Relaxed structures from a DFT study of the gas-phase abstraction RhCl(PF3)2 + SiCl3 → Rh(PF3)2 + SiCl4

They can include metastable forms and fragments. Learned potentials proposed many of the starting structures.

The reactants' complex (4 Cl, 6 F, 2 P, 1 Rh and 1 Si atoms, doublet), relaxed in ωB97X-D3(BJ):
14
pbc="F F F"
Rh 1.114 -0.065 0.233
Cl 2.457 0.957 1.745
F 0.765 1.678 -2.526
P 0.282 1.589 -1.045
F 0.491 3.066 -0.623
F -1.252 1.611 -1.286
F -0.296 -3.014 -0.163
P 0.227 -1.734 -0.867
F 1.239 -2.396 -1.851
F -0.946 -1.498 -1.858
Cl -2.364 -0.738 0.935
Si -0.592 -0.06 1.703
Cl -0.973 1.841 2.31
Cl -0.152 -1.235 3.294
